Relaxed structures: amorphous Si27Al21Te52 oxide

A learned potential made each cell by melting and quenching, and DFT then relaxed it at 0 K.

A cell of the glass, with its volume free (Al8O66Si9Te18), relaxed in r2SCAN+rVV10:
101
Lattice="11.3607 0 0 0 11.3607 0 0 0 11.3607" pbc="T T T"
O 5.027 9.968 0.062
O 1.412 1.267 0.348
Si 6.678 1.755 0.496
Te 7.856 4.808 0.583
Si 3.247 7.175 0.978
O 10.009 0.621 1.065
Al 4.575 4.226 1.173
O 3.49 5.639 1.227
O 5.507 2.428 1.344
O 3.181 2.947 1.257
O 7.457 0.639 1.361
O 6.218 5.078 1.354
O 1.774 7.7 1.466
Si 0.74 8.983 1.484
O 4.406 8.072 1.72
O 3.894 0.131 1.888
O 10.615 8.486 2
Te 5.029 9.909 2.024
O 8.834 4.209 2.127
O 8.595 6.619 2.068
Si 8.88 0.63 2.203
Te 8.739 8.681 2.175
O 1.308 10.215 2.367
Al 4.074 1.899 2.52
O 8.967 10.531 2.927
O 4.518 3.818 3.113
Si 9.234 5.514 3.11
O 10.822 5.81 3.158
Al 2.613 11.029 3.323
O 8.81 1.702 3.394
O 0.867 3.688 3.384
O 2.605 1.45 3.51
O 3.857 9.757 3.619
O 11.312 0.921 3.945
O 5.387 1.511 3.852
Si 0.638 5.112 4.06
O 8.723 8.314 4.064
O 2.106 5.867 4.161
O 0.855 8.194 4.183
Al 1.2 2.234 4.293
Te 5.897 3.237 4.256
Te 11.337 10.37 4.504
O 8.611 5.226 4.579
Te 2.517 7.67 4.649
Al 9.692 1.506 4.898
O 6.605 7.208 4.87
O 1.78 10.705 4.983
Te 7.144 9.032 5.128
O 10.926 2.665 5.507
O 0.053 5.223 5.601
O 9.936 11.277 5.733
O 2.03 2.989 5.779
O 4.781 3.557 5.806
O 8.288 1.974 6.024
O 3.839 1.178 6.226
Si 3.474 2.749 6.434
Te 8.822 6.093 6.405
Te 5.416 6.742 6.497
O 8.357 9.027 6.528
O 2.135 7.856 6.583
O 11.233 9.425 6.603
O 5.767 8.597 6.697
O 6.994 5.639 6.914
Te 11.298 3.783 6.967
O 9.411 4.428 7.113
Al 9.611 10.16 7.107
Te 3.737 10.923 7.205
Si 0.812 8.363 7.394
O 11.234 7.08 7.813
Te 8.511 1.956 7.87
O 3.443 3.25 8.001
O 8.737 0.086 8.105
O 10.347 2.274 8.057
O 2.161 11.351 8.113
O 4.962 0.39 8.407
O 4.85 6.719 8.409
O 8.735 6.577 8.63
O 9.693 9.266 8.748
O 1.231 8.959 8.852
O 4.372 9.442 9.087
Te 4.837 2.781 9.305
Te 10.215 7.258 9.492
O 6.935 9.842 9.478
O 11.336 0.135 9.823
O 10.918 5.23 9.805
Te 5.036 7.901 9.921
Al 5.479 10.825 9.886
Te 1.564 10.473 9.977
Te 8.657 10.115 10.14
O 3.52 1.722 10.217
O 6.167 1.035 10.501
O 1.749 3.655 10.525
O 4.733 4.11 10.604
O 3.34 7.502 10.699
O 8.739 8.433 10.995
O 10.559 2.896 11.08
Al 11.093 1.208 11.26
Si 2.481 2.376 11.301
O 7.646 2.99 11.336
Te 0.218 4.418 11.342
O 0.497 9.414 11.297

A cell of the glass, with its volume free (Al6O65Si10Te18), relaxed in r2SCAN+rVV10:
99
Lattice="11.2801 0 0 0 11.2801 0 0 0 11.2801" pbc="T T T"
O 6.131 3.691 0.009
O 7.895 1.602 0.114
Al 10.435 6.373 0.061
O 7.481 10.342 0.075
Al 7.819 3.295 0.161
O 0.463 7.61 0.233
Si 8.527 0.223 0.495
O 5.691 8.594 0.53
O 3.389 7.371 0.645
Te 0.027 9.363 0.701
Te 5.577 10.429 0.838
O 3.894 4.745 0.94
Si 5.486 4.558 1.176
O 6.267 5.978 1.174
O 1.44 3.634 1.454
O 10.627 5.46 1.56
O 3.827 9.907 1.838
O 8.277 3.705 1.856
O 9.019 11.257 2.044
Te 2.795 2.122 2.225
Te 6.839 7.461 2.206
Te 11.12 3.877 2.42
Te 3.349 8.169 2.36
O 0.899 9.33 2.403
O 6.44 10.096 2.563
O 5.637 3.867 2.663
O 1.276 1.352 2.948
O 6.883 1.434 2.88
O 5.051 7.592 2.991
O 3.955 0.945 3.303
Te 7.29 3.163 3.367
O 3.17 3.451 3.572
O 8.9 9.149 3.608
Te 7.919 10.837 3.591
O 7.326 6.64 3.816
O 0.642 4.75 3.898
Te 0.464 10.478 4.093
Te 0.438 6.708 4.315
O 9.548 1.459 4.368
O 2.358 10.273 4.378
Si 3.518 0.151 4.626
O 9.658 6.473 4.609
Al 8.301 7.877 4.76
Si 3.922 3.848 4.935
O 2.297 6.919 4.915
O 4.408 5.407 4.994
O 0.165 8.82 5.038
O 6.811 8.912 5.122
O 4.82 10.655 5.145
O 9.581 3.915 5.323
O 5.168 2.905 5.463
O 0.564 2.432 5.706
O 2.918 1.148 5.76
O 4.255 8.29 5.897
Si 5.497 9.371 5.878
Te 9.986 2.162 6.004
O 2.793 3.737 6.12
O 0.212 6.083 6.219
O 0.478 11.014 6.163
Te 3.65 6.551 6.341
Si 2.02 2.328 6.407
Te 9.639 5.529 6.44
O 8.946 8.016 6.431
O 6.671 1.284 6.851
Si 5.76 2.661 6.99
O 8.481 10.581 6.989
Te 1.056 9.451 7.084
O 5.543 6.426 7.151
O 6.71 3.897 7.381
O 5.833 9.914 7.397
Si 9.088 9.129 7.545
O 10.225 4.07 7.853
O 1.956 2.172 8.014
O 10.661 9.319 8.017
O 4.597 2.386 8.107
Te 7.07 11.193 8.137
O 1.815 10.494 8.422
O 7.921 6.117 8.593
O 8.829 1.278 8.713
Te 6.156 5.458 8.655
O 8.27 8.947 8.915
Si 3.24 2.289 9.048
Te 10.534 0.95 9.325
Si 10.177 4.109 9.49
O 3.698 6.372 9.711
O 3.093 3.708 9.843
O 6.082 7.255 9.782
Al 7.855 7.481 9.799
Al 2.706 10.589 9.932
O 3.238 0.998 9.998
O 10.932 2.676 9.99
O 11.025 5.368 10.026
O 4.02 9.489 10.081
O 8.764 4.069 10.247
Al 4.55 7.871 10.521
Te 2.667 5.295 10.858
O 9.981 0.115 10.952
O 8.931 7.192 11.115
O 1.395 10.279 11.117

A cell of the glass, with its volume free (Al8O66Si9Te18), relaxed in r2SCAN+rVV10:
101
Lattice="11.6086 0 0 0 11.6086 0 0 0 11.6086" pbc="T T T"
Te 9.99 4.674 0.019
O 6.167 8.436 0.059
Te 8.001 8.936 0.193
O 6.812 2.806 0.394
O 4.071 10.01 0.362
O 1.994 5.309 0.612
O 10.77 3.214 0.847
Si 11.524 10.944 0.784
O 1.448 11.577 1.086
O 10.484 0.463 1.234
Al 5.462 7.161 1.26
O 4.009 3.588 1.372
Te 2.098 3.682 1.52
O 8.476 4.489 1.504
O 7.328 7.03 1.572
O 11.288 9.637 1.733
Si 7.523 3.183 1.804
Si 4.439 10.05 1.932
Al 10.167 1.952 2.002
O 5.643 11.18 2.094
O 8.443 1.993 2.338
O 5.107 5.809 2.329
O 5.009 8.541 2.422
O 7.992 9.849 2.515
Si 4.856 4.264 2.653
Al 2.004 0.017 2.805
O 6.32 3.534 2.835
O 3.244 10.438 2.897
O 2.586 1.644 2.985
O 9.738 7.28 3.074
Te 8.14 6.367 3.151
Te 7.025 11.105 3.427
O 10.958 2.355 3.474
Te 0.57 6.527 3.646
O 0.758 8.396 3.712
Te 11.009 9.797 3.685
O 0.603 11.215 3.748
O 3.959 3.911 3.922
O 2.312 6.25 4.119
Al 5.547 8.365 4.126
O 7.031 7.443 4.342
Al 2.92 2.615 4.41
O 5.975 10.011 4.573
Si 11.502 2.775 4.895
O 1.401 3.299 4.897
O 4.303 7.816 5.164
O 10.617 4.045 5.511
O 11.459 6.547 5.452
O 3.614 1.66 5.707
O 11.455 9.787 5.774
O 8.517 10.641 5.856
O 11.231 1.584 6.019
O 5.056 5.316 6.05
Te 3.426 6.517 6.145
Te 6.92 5.366 6.151
Si 10.859 5.361 6.421
Te 7.668 1.86 6.522
O 2.148 8.212 6.644
O 7.007 3.612 6.995
O 9.412 5.765 6.999
Te 7.655 9.561 7.031
Te 0.38 8.716 7.16
Te 3.361 1.484 7.532
O 6.428 0.96 7.583
O 6.964 6.516 7.611
O 9.072 8.334 7.563
O 9.104 2.026 7.676
O 0.307 5.201 7.652
O 1.634 2.141 7.761
O 4.288 7.328 7.758
Te 11.165 2.149 7.851
O 4.141 3.154 7.992
Te 3.821 9.144 8.095
O 1.176 10.096 8.162
O 8.07 10.662 8.583
O 11.113 0.539 8.707
Te 8.811 6.757 8.739
Si 0.27 5.732 9.229
O 10.743 6.935 9.248
O 5.389 9.362 9.261
Al 0.664 11.098 9.499
Si 4.611 3.393 9.569
O 6.236 3.543 9.596
Te 6.747 11.527 9.645
O 1.696 6.262 9.678
O 3.017 8.775 9.726
O 2.183 0.297 9.974
O 7.85 1.42 10.032
O 11.296 4.495 10.141
O 8.294 8.165 10.08
O 4.27 1.919 10.239
O 3.916 4.652 10.19
O 8.757 3.822 10.43
Si 7.398 2.91 10.503
Al 2.972 5.939 10.846
Al 4.516 8.756 10.8
O 11.468 10.474 10.869
O 7.544 10.711 11.203
Te 3.048 0.941 11.478
O 4.155 7.111 11.545
O 1.934 2.527 11.605

A cell of the glass, with its volume free (Al8O66Si9Te18), relaxed in r2SCAN+rVV10:
101
Lattice="11.3529 0 0 0 11.3529 0 0 0 11.3529" pbc="T T T"
Al 6.708 6.054 0.317
O 6.446 0.428 0.539
O 7.874 2.762 0.787
Al 9.269 6.687 0.866
O 10.665 2.011 1.028
O 10.438 8.235 0.999
O 5.637 5.008 1.216
O 10.512 10.806 1.253
O 7.519 7.247 1.387
O 1.424 9.712 1.498
Si 11.186 9.41 1.778
O 5.807 9.517 1.891
O 3.998 11.306 2.035
O 3.132 5.317 2.237
O 9.654 5.9 2.345
Te 3.009 8.99 2.286
Al 5.959 11.259 2.312
Te 9.37 1.804 2.415
Si 4.745 5.447 2.485
Al 6.498 8.064 2.548
O 1.777 7.481 2.75
O 1.463 0.887 2.819
Te 3.351 1.53 2.891
O 5.554 1.685 2.873
O 5.102 6.973 2.897
O 0.655 5.05 3.114
O 9.9 3.409 3.235
Si 1.997 5.929 3.234
O 7.516 11.124 3.253
Te 6.621 3.276 3.365
Si 10.388 4.984 3.374
O 10.894 9.23 3.364
O 4.97 4.202 3.594
O 10.343 0.791 3.72
O 2.81 9.657 4
O 7.275 8.434 4.11
Si 0.556 0.881 4.153
O 7.277 5.129 4.296
O 3.403 0.953 4.642
O 5.407 10.465 4.58
O 2.527 5.964 4.736
O 10.064 5.417 4.914
Te 7.244 10.155 4.873
O 0.746 2.198 5.042
O 6.984 2.301 4.98
Te 0.448 9.03 5.017
O 0.759 10.921 5.128
Al 3.823 10.699 5.388
Te 8.259 5.757 5.745
O 10.116 9.028 5.852
Si 2.592 5.459 6.289
Te 4.913 7.872 6.422
O 3.559 9.19 6.409
Si 7.337 2.752 6.513
O 8.372 4.019 6.509
O 1.743 4.096 6.464
Si 0.938 2.715 6.571
O 4.136 5.16 6.559
O 6.38 8.977 6.822
O 4.062 0.211 6.974
O 5.877 3.106 7.149
O 6.568 5.919 7.121
O 1.856 6.614 7.163
Te 10.048 10.741 7.178
O 8.213 1.664 7.309
O 10.883 3.039 7.268
O 1.71 1.557 7.387
O 0.48 10.018 7.459
Te 11.265 5.994 7.842
Te 5.469 4.726 8.116
Al 9.668 2.231 8.176
O 4.566 7.334 8.218
O 8.871 9.75 8.263
Te 3.354 1.122 8.377
O 9.457 5.654 8.548
O 10.367 0.641 8.63
O 11.192 7.699 8.69
Te 7.732 8.391 9.04
Te 1.529 9.37 8.957
O 0.939 5.085 9.227
O 6.946 4.29 9.31
O 2.251 11.168 9.337
O 4.941 0.316 9.526
O 9.221 2.959 9.702
Al 8.624 4.649 9.717
Si 4.359 7.293 9.844
O 6.78 9.745 9.985
O 3.93 8.819 10.216
O 0.061 9.767 10.155
O 3.323 6.139 10.282
O 5.852 6.965 10.427
O 8.975 8.129 10.4
Al 10.808 7.996 10.51
Te 7.49 1.707 10.704
O 1.326 7.728 10.804
O 8.932 0.382 10.908
Te 1.379 5.849 10.949
Te 5.159 10.37 10.865
O 10.739 6.202 11.047
Te 10.821 0.524 11.051
O 8.294 5.5 11.204

A cell of the glass, with its volume free (Al6O65Si10Te18), relaxed in r2SCAN+rVV10:
99
Lattice="11.4667 0 0 0 11.4667 0 0 0 11.4667" pbc="T T T"
O 0.836 0.916 -0.001
O 10.638 4.966 0.225
Al 0.064 6.495 0.306
Al 10.444 0.742 0.362
O 8.66 0.013 0.483
Al 1.956 2.307 0.464
O 9.892 2.459 0.451
Te 7.511 2.583 0.631
O 8.001 4.357 0.563
O 3.724 7.184 0.624
O 10.837 7.916 1.13
O 5.749 3.06 1.203
Si 10.782 3.644 1.204
O 1.409 5.998 1.319
O 3.328 1.979 1.507
O 0.742 3.03 1.537
O 7.728 8.483 1.638
O 3.767 4.599 1.676
O 6.175 0.106 1.91
Te 5.724 8.581 1.899
Si 4.348 3.095 2.043
O 10.501 0.307 2.135
Te 3.049 6.279 2.155
O 3.553 10.125 2.219
Te 8.613 0.064 2.364
O 8.087 1.987 2.389
O 10.108 4.18 2.61
O 5.412 6.992 2.731
Si 11.11 8.08 2.693
Te 1.86 10.494 2.842
O 1.195 8.69 2.853
O 11.003 6.651 3.447
O 10.074 9.074 3.456
Te 5.265 11.341 3.495
O 4.583 2.875 3.624
O 5.895 9.517 3.64
Si 10.555 5.142 3.804
O 6.741 4.463 4.538
O 0.369 4.477 4.564
O 2.468 10.667 4.636
O 6.76 0.395 4.674
O 3.915 5.389 4.677
Al 5.044 4.029 4.833
O 9.302 5.302 4.866
Si 10.067 9.439 5.054
O 9.155 10.811 5.148
O 2.408 7.942 5.294
O 0.174 9.672 5.373
Te 1.891 1.715 5.602
Te 8.056 4.241 5.804
Si 7.676 11.155 5.813
Te 3.96 6.83 5.971
O 9.463 8.34 6.04
O 1.997 3.537 6.314
Te 0.826 5.022 6.396
Te 1.814 9.456 6.362
O 5.148 3.406 6.468
O 7.089 9.803 6.477
O 0.679 0.891 6.643
O 3.404 1.426 6.772
O 7.442 5.67 6.851
O 7.879 0.839 6.968
O 10.821 3.834 7.01
O 2.811 5.925 7.065
O 3.918 8.854 7.174
Al 8.38 8.891 7.271
Si 4.297 2.592 7.552
O 0.868 8.139 7.601
O 9.206 10.201 8.174
Si 7.118 6.273 8.365
O 5.51 6.679 8.382
O 7.948 7.671 8.403
O 5.285 1.743 8.578
O 3.468 3.535 8.552
Te 5.139 9.088 8.568
Si 11.021 3.678 8.655
O 0.989 4.575 8.663
Te 8.455 0.355 8.776
O 4.161 10.705 9.064
O 11.341 2.209 9.193
O 9.768 4.342 9.338
Te -0.001 8.538 9.258
Si 2.426 4.342 9.472
O 6.903 11.064 9.451
Te 0.812 0.468 9.562
O 7.394 5.29 9.572
O 3.028 5.811 9.779
O 1.229 9.817 9.844
O 4.02 8.216 9.861
Te 4.782 0.698 10.11
O 0.597 7.059 10.196
O 10.515 11.399 10.186
O 3.009 1.216 10.316
Te 4.649 6.499 10.434
Al 8.859 5.109 10.631
O 2.065 3.604 10.803
O 6.435 8.061 10.831
O 9.06 6.839 11.019
Te 8.213 8.474 11.21

A cell of the glass, with its volume free (Al8O66Si9Te18), relaxed in r2SCAN+rVV10:
101
Lattice="11.6964 0 0 0 11.6964 0 0 0 11.6964" pbc="T T T"
Si 2.811 6.447 0.018
O 4.036 10.499 0.176
O 3.259 8.015 0.262
Si 4.599 8.944 0.282
O 6.776 11.431 0.29
O 8.623 5.121 0.382
O 3.955 5.365 0.411
Te 4.867 0.471 0.596
Te 0.747 3.245 0.754
O 1.098 10.692 0.835
O 2.965 1.099 1
O 0.209 1.403 1.109
O 1.568 6.192 1.069
O 6.813 6.72 1.241
O 5.255 8.777 1.746
O 9.715 9.472 1.833
Te 9.313 11.267 1.776
Te 1.597 0.55 2.17
O 11.44 4.011 2.202
Te 1.043 7.827 2.279
O 5.144 0.231 2.395
O 7.219 2.204 2.433
Si 6.043 7.531 2.42
Te 6.533 3.948 2.579
O 1.727 2.505 2.765
O 5.034 6.415 3.053
O 7.94 11.277 3.053
Al 6.629 0.723 3.23
O 11.35 6.972 3.162
O 10.616 11.468 3.222
Te 9.528 5.885 3.33
O 2.453 7.32 3.48
O 7.073 8.033 3.502
O 7.785 4.818 3.633
Te 3.35 5.593 3.639
O 0.667 9.394 3.642
O 5.27 3.561 3.921
Te 0.284 3.425 3.989
Te 10.559 9.664 4.088
O 10.386 4.6 4.424
O 1.454 4.787 4.421
O 6.03 0.962 4.83
O 9.076 6.801 4.882
Al 7.507 7.621 5.121
O 3.527 2.126 5.348
O 7.717 2.826 5.45
O 3.779 5.866 5.425
O 1.267 0.558 5.6
Te 5.481 2.473 5.736
O 10.915 10.556 5.722
O 3.647 11.176 5.732
O 8.114 9.13 5.803
Si 2.842 0.821 6.015
O 6.254 6.789 5.974
O 4.136 8.376 6.297
Si 4.709 6.884 6.43
Si 0.548 11.033 6.517
Al 3.315 9.799 6.748
O 1.555 9.814 6.83
O 10.217 3.052 6.877
Te 8.478 3.733 6.87
Te 7.404 10.216 7.129
Te 0.356 4.093 7.223
O 5.339 1.068 7.309
O 2.648 1.146 7.677
O 10.824 5.522 7.824
O 0.09 0.028 7.906
O 1.733 5.213 7.911
O 4.416 6.254 7.88
O 9.04 10.67 7.924
O 7.712 2.355 7.977
O 7 8.755 8.229
O 3.935 10.419 8.341
Al 1.092 1.255 8.599
O 0.562 2.915 8.673
Te 4.47 0.443 8.81
Al 3.206 5.482 8.817
O 10.229 8.237 8.882
Te 11.529 6.884 9.041
Al 9.764 9.888 9.313
O 6.237 11.356 9.368
O 3.993 4.044 9.549
Si 7.83 2.478 9.61
O 8.838 3.706 9.77
Al 7.084 8.559 9.954
O 1.473 0.648 10.22
O 8.365 1.032 10.22
O 6.33 2.632 10.229
O 2.433 6.314 10.165
O 8.231 10.001 10.351
O 10.812 5.974 10.477
O 7.958 7.206 10.542
O 10.93 10.564 10.452
Si 7.406 11.444 10.49
Te 1.093 10.559 10.662
O 6.27 5.285 10.759
O 5.589 8.662 10.78
Al 9.799 4.577 10.908
Te 5.006 3.934 11.104
O 10.921 3.36 11.427
Si 7.448 6.117 11.586
